Relaxed surfaces of Hf3Cu4Si2 (P-62m)

Miller indices refer to the conventional cell with roughly a = 6.2 Å, c = 3.9 Å. A slab's termination, or an adsorbate's site, needn't be the most stable one. Unless it was free, the lattice is the bulk crystal's, which may come from another functional.

A (11-21) slab (20 Cu, 15 Hf and 10 Si atoms), relaxed in PBEsol with the first 15 atoms held:
45
Lattice="7.3729 0 0 -0.5298 7.3539 0 0 0 26.0165" pbc="T T F"
Cu 1.171 1.258 11.185
Cu 6.313 6.785 11.166
Si 5.261 3.013 12.388
Si 2.627 5.464 12.388
Hf 3.752 0.758 12.6
Hf 0.486 3.796 12.6
Cu 6.599 1.118 12.989
Cu 0.641 6.662 12.989
Hf 5.225 5.615 13.186
Cu 1.575 1.692 13.61
Cu 3.275 3.52 13.629
Si 5.261 0.372 14.832
Si -0.007 5.274 14.832
Hf 5.856 3.019 15.044
Hf 2.591 6.058 15.044
Si 5.812 1.042 7.415
Si 0.621 5.872 7.415
Hf 6.448 3.646 7.816
Hf 3.173 6.694 7.816
Cu 3.845 2.198 8.188
Cu 1.917 3.993 8.188
Hf 1.035 1.112 8.287
Cu 4.23 4.546 8.691
Cu 5.951 6.395 8.659
Si 3.155 0.764 9.959
Si 0.535 3.202 9.959
Hf 5.783 1.546 10.167
Hf 1.127 5.879 10.167
Cu 5.916 4.421 10.545
Cu 3.985 6.219 10.545
Hf 3.135 3.369 10.727
Cu 3.241 1.515 15.436
Cu 1.278 3.342 15.436
Hf 0.509 0.547 15.663
Cu 3.629 3.9 15.971
Cu 5.346 5.745 16.009
Si 2.646 0.114 17.47
Hf 5.194 0.917 17.451
Si -0.076 2.648 17.47
Hf 0.541 5.246 17.451
Cu 5.258 3.781 17.731
Cu 3.393 5.516 17.731
Hf 2.562 2.753 17.917
Cu 0.459 0.493 18.308
Cu 5.646 6.068 18.524

A (10-10) slab (12 Cu, 9 Hf and 6 Si atoms), relaxed in PBEsol with the first 9 atoms held:
27
Lattice="3.939 0 0 0 6.2325 0 0 0 29.8638" pbc="T T F"
Hf 0 0.541 12.897
Cu 0 3.116 12.897
Cu 1.97 4.65 12.897
Cu 1.97 2.349 14.226
Si 1.97 0 14.697
Hf 0 4.404 15.128
Hf 0 1.288 16.065
Si 1.97 3.116 16.496
Cu 1.97 5.465 16.966
Cu 0 0.129 7.419
Hf 0 3.631 7.635
Cu 1.97 1.534 7.654
Cu 1.97 5.456 8.744
Si 1.97 3.172 9.334
Hf 0 1.289 9.714
Hf 0 4.402 10.692
Si 1.97 6.231 11.077
Cu 1.97 2.347 11.573
Cu 0 0.033 18.315
Cu 1.97 1.547 18.299
Hf 0 3.664 18.283
Cu 1.97 5.494 19.607
Si 1.97 3.178 20.053
Hf 0 1.262 20.609
Hf 0 4.45 21.44
Si 1.97 6.183 21.974
Cu 1.97 2.313 22.19

A (11-20) slab (16 Cu, 12 Hf and 8 Si atoms), relaxed in PBEsol with the first 13 atoms held:
36
Lattice="3.939 0 0 0 10.795 0 0 0 26.65" pbc="T T F"
Hf 0 0 11.609
Si 1.97 1.799 12.15
Cu 0 5.397 12.15
Si 1.97 8.996 12.15
Cu 1.97 4.069 12.917
Cu 1.97 6.726 12.917
Cu 1.97 0 13.732
Hf 0 2.23 13.979
Hf 0 8.565 13.979
Hf 0 5.397 14.726
Cu 0 0 15.267
Si 1.97 3.598 15.267
Si 1.97 7.197 15.267
Cu 1.97 0 7.663
Hf 0 2.064 7.775
Hf 0 8.731 7.775
Hf 0 5.397 8.605
Si 1.97 3.564 8.862
Si 1.97 7.231 8.862
Cu 0 0 9.125
Cu 1.97 1.351 9.815
Cu 1.97 9.444 9.815
Cu 1.97 5.397 10.581
Hf 0 3.165 10.809
Hf 0 7.63 10.809
Cu 1.97 1.313 16.01
Cu 1.97 9.482 16.01
Cu 1.97 5.397 16.774
Hf 0 3.101 17.145
Hf 0 7.694 17.145
Hf 0 0 17.853
Si 1.97 1.76 18.423
Cu 0 5.397 18.413
Si 1.97 9.035 18.423
Cu 1.97 4.078 18.865
Cu 1.97 6.717 18.865

A (20-21) slab (40 Cu, 30 Hf and 20 Si atoms), relaxed in PBEsol:
90
Lattice="6.2325 0 0 0 19.0994 0 0 0 26.1317" pbc="T T F"
Cu 4.796 1.59 7.791
Si 3.125 5.972 8.13
Si 6.206 15.474 8.111
Hf 4.96 17.849 8.318
Hf 1.864 8.324 8.388
Cu 6.16 3.388 8.498
Cu 2.981 12.862 8.485
Cu 0.741 0.96 8.643
Hf 2.57 3.328 8.672
Cu 3.909 10.556 8.743
Hf 5.618 12.856 8.722
Si 3.017 0.579 8.811
Cu 0.838 5.708 8.774
Cu 3.912 15.222 8.757
Si 0.011 10.192 8.857
Hf 4.944 7.804 9.049
Hf 1.793 17.287 9.015
Cu 4.712 4.966 9.692
Cu 1.57 14.464 9.676
Hf 4.938 2.007 10.378
Hf 1.823 11.548 10.391
Si 3.138 9.162 10.514
Si 0.008 18.693 10.465
Cu 0.773 4.141 10.801
Cu 3.87 13.685 10.829
Hf 5.682 16.06 10.846
Cu 3.871 18.451 10.835
Hf 2.599 6.537 10.871
Cu 6.231 6.545 10.871
Cu 0.771 8.923 10.901
Cu 3.086 16.07 10.852
Hf 1.871 1.449 11.186
Si 3.126 3.876 11.197
Si 0.005 13.413 11.213
Hf 4.997 10.993 11.257
Cu 1.574 17.676 11.949
Cu 4.706 8.136 11.992
Si 0.019 2.836 12.651
Hf 4.97 5.24 12.677
Si 3.119 12.382 12.68
Hf 1.839 14.783 12.674
Cu 3.128 0.203 13.028
Hf 5.694 0.198 13.041
Cu 3.897 2.573 13.045
Cu 0.781 7.374 13.087
Cu 0.011 9.745 13.104
Hf 2.578 9.749 13.091
Cu 0.771 12.119 13.077
Cu 3.887 16.928 13.054
Hf 1.854 4.707 13.455
Si 3.136 7.111 13.481
Hf 4.955 14.264 13.458
Si 0.003 16.665 13.452
Cu 1.59 1.812 14.139
Cu 4.69 11.371 14.183
Si 0.01 6.071 14.935
Hf 4.987 8.499 14.946
Si 3.121 15.634 14.918
Hf 1.881 18.054 14.875
Cu 3.887 1.025 15.231
Cu 3.115 3.402 15.261
Hf 5.716 3.411 15.261
Cu 3.89 5.807 15.33
Cu 0.755 10.596 15.296
Hf 2.566 12.987 15.286
Cu 6.202 12.977 15.28
Cu 0.754 15.362 15.303
Si 0.022 0.785 15.618
Si 3.124 10.354 15.666
Hf 4.939 17.499 15.741
Hf 1.822 7.94 15.753
Cu 1.596 4.982 16.44
Cu 4.687 14.583 16.456
Hf 1.828 2.143 17.083
Hf 4.91 11.76 17.116
Si 6.133 9.368 17.321
Si 3.127 18.855 17.274
Cu 3.954 4.239 17.358
Cu 0.796 13.825 17.375
Hf 2.501 16.191 17.41
Cu 0.792 18.491 17.388
Hf 5.686 6.619 17.459
Cu 3.857 8.988 17.489
Cu 3.044 6.559 17.634
Cu 6.097 16.185 17.647
Hf 4.981 1.624 17.744
Hf 1.844 11.198 17.814
Si 0.009 3.975 18.002
Si 3.09 13.573 18.02
Cu 1.679 8.358 18.341

A (21-30) slab (20 Cu, 15 Hf and 10 Si atoms), relaxed in PBEsol with the first 14 atoms held:
45
Lattice="3.939 0 0 0 16.4896 0 0 0 24.5203" pbc="T T F"
Cu 1.97 4.729 10.544
Hf 0 9.345 10.737
Si 1.97 15.312 10.9
Cu 0 11.778 11.58
Hf 0 3.125 11.934
Cu 1.97 0.888 12.114
Hf 0 6.376 12.069
Cu 1.97 13.228 12.082
Si 1.97 8.245 12.26
Cu 1.97 10.619 12.584
Hf 0 15.234 12.777
Si 1.97 4.711 12.94
Cu 0 1.178 13.62
Hf 0 9.014 13.974
Cu 0 16.416 7.537
Hf 0 7.662 7.956
Cu 1.97 1.294 8.15
Hf 0 11.121 8.093
Si 1.97 12.934 8.074
Cu 1.97 5.612 8.19
Cu 1.97 15.297 8.547
Hf 0 3.449 8.661
Si 1.97 9.352 8.744
Cu 0 5.826 9.601
Hf 0 13.698 9.789
Hf 0 0.498 9.996
Cu 1.97 7.344 10.061
Cu 1.97 11.447 10.073
Si 1.97 2.411 10.208
Hf 0 12.276 14.045
Cu 1.97 2.603 14.092
Cu 1.97 6.799 14.125
Si 1.97 14.16 14.328
Cu 1.97 0.01 14.568
Hf 0 4.618 14.884
Si 1.97 10.633 14.952
Cu 0 7.155 15.842
Cu 1.97 8.552 16.002
Hf 0 14.742 16.146
Hf 0 1.592 16.179
Cu 1.97 12.644 16.173
Si 1.97 3.455 16.364
Cu 1.97 5.828 16.382
Hf 0 10.902 16.71
Si 1.97 16.385 16.926

A (21-31) slab (24 Cu, 18 Hf and 12 Si atoms), relaxed in PBEsol with the first 22 atoms held:
54
Lattice="7.3729 0 0 1.5747 9.9211 0 0 0 25.5672" pbc="T T F"
Cu 5.91 5.918 10.807
Cu 6.313 8.382 10.821
Si 3.157 2.233 11.123
Hf 5.755 3.045 11.136
Hf 3.12 4.952 11.255
Hf 1.647 0.1 11.884
Cu 4.494 0.545 12.173
Cu 1.171 3.03 12.201
Si 2.627 7.403 12.331
Cu 6.843 1.254 12.633
Cu 8.014 8.712 12.619
Si 5.261 5.027 12.935
Hf 7.859 5.839 12.947
Hf 5.225 7.745 13.067
Hf 3.752 2.894 13.696
Cu 6.599 3.339 13.984
Cu 3.275 5.824 14.012
Si 3.157 0.276 14.142
Cu 1.171 1.585 14.43
Cu 1.575 4.048 14.444
Si 7.366 7.821 14.746
Hf 2.591 8.633 14.759
Si 7.955 6.546 7.424
Hf 3.112 7.374 7.7
Hf 7.813 9.169 7.841
Hf 6.411 4.522 8.368
Si 5.775 1.854 8.527
Cu 5.891 7.357 8.546
Cu 1.879 4.909 8.615
Cu 3.803 3.148 9.036
Cu 4.195 5.555 9.006
Hf 3.705 0.273 9.346
Si 2.663 9.432 9.262
Hf 1.012 2.215 9.424
Hf 8.516 7.25 10.105
Cu 6.459 0.28 10.394
Cu 3.972 7.696 10.351
Si 7.89 4.606 10.543
Hf 5.784 0.638 14.881
Hf 5.821 5.69 15.549
Cu 5.373 8.588 15.745
Cu 1.295 6.077 15.771
Si 5.238 3.121 16.062
Cu 3.241 4.335 16.106
Cu 3.517 6.753 16.413
Hf 3.124 1.5 16.525
Si 0.561 0.723 16.743
Hf 7.82 3.451 16.652
Hf 7.995 8.37 17.257
Cu 3.531 8.911 17.391
Cu 5.795 1.295 17.46
Si 7.407 5.803 17.835
Cu 5.498 7.206 17.807
Cu 5.757 9.584 18.094

A (30-31) slab (28 Cu, 21 Hf and 14 Si atoms), relaxed in PBEsol with the first 23 atoms held:
63
Lattice="6.2325 0 0 3.1162 12.9914 0 0 0 26.0655" pbc="T T F"
Hf 4.945 2.656 11.165
Cu 7 4.822 11.163
Si 6.232 0.297 11.591
Si 3.116 4.627 11.591
Cu 4.698 8.957 11.591
Cu 3.883 0.101 12.019
Hf 1.829 2.267 12.017
Cu 6.232 10.749 12.41
Hf 8.808 10.749 12.41
Hf 4.945 6.239 12.802
Cu 7 8.405 12.8
Si 6.232 3.879 13.228
Si 3.116 8.21 13.228
Cu 4.698 12.54 13.228
Cu 3.883 3.684 13.656
Hf 1.829 5.85 13.654
Cu 3.116 1.341 14.046
Hf 5.692 1.341 14.046
Hf 4.945 9.822 14.438
Cu 7 11.988 14.436
Cu 1.582 3.132 14.864
Si 6.232 7.462 14.864
Si 3.116 11.793 14.864
Cu 6.086 0.003 7.445
Hf 5.657 12.913 7.693
Hf 8.08 8.485 8.047
Cu 3.893 10.756 8
Si 3.111 6.125 8.187
Si 6.213 10.389 8.193
Cu 4.706 1.684 8.489
Hf 4.924 8.081 8.781
Cu 7.059 5.953 8.874
Cu 6.111 3.609 9.027
Hf 2.575 3.636 9.185
Cu 0.763 1.293 9.492
Hf 8.021 12.027 9.478
Cu 4.7 5.424 9.906
Si 3.055 1.059 9.989
Si 3.121 9.702 9.981
Cu 6.986 9.525 10.404
Hf 4.968 11.655 10.403
Hf 2.584 7.179 10.774
Cu 6.222 7.178 10.785
Cu 3.873 7.265 15.297
Hf 8.055 9.425 15.339
Cu 3.099 4.903 15.667
Hf 5.703 4.912 15.671
Cu 3.861 2.562 16.043
Hf 1.853 0.412 16.109
Si 6.182 2.383 16.442
Cu 7.815 6.662 16.544
Si 6.148 11.06 16.594
Hf 4.917 0.018 16.94
Cu 3.862 10.779 16.9
Hf 5.676 8.427 17.259
Cu 3.05 8.409 17.439
Cu 3.94 6.095 17.583
Hf 1.813 3.99 17.676
Cu 7.907 10.271 17.826
Si 3.151 1.642 18.244
Si 6.237 5.946 18.266
Cu 0.808 1.519 18.389
Hf 4.917 3.611 18.405
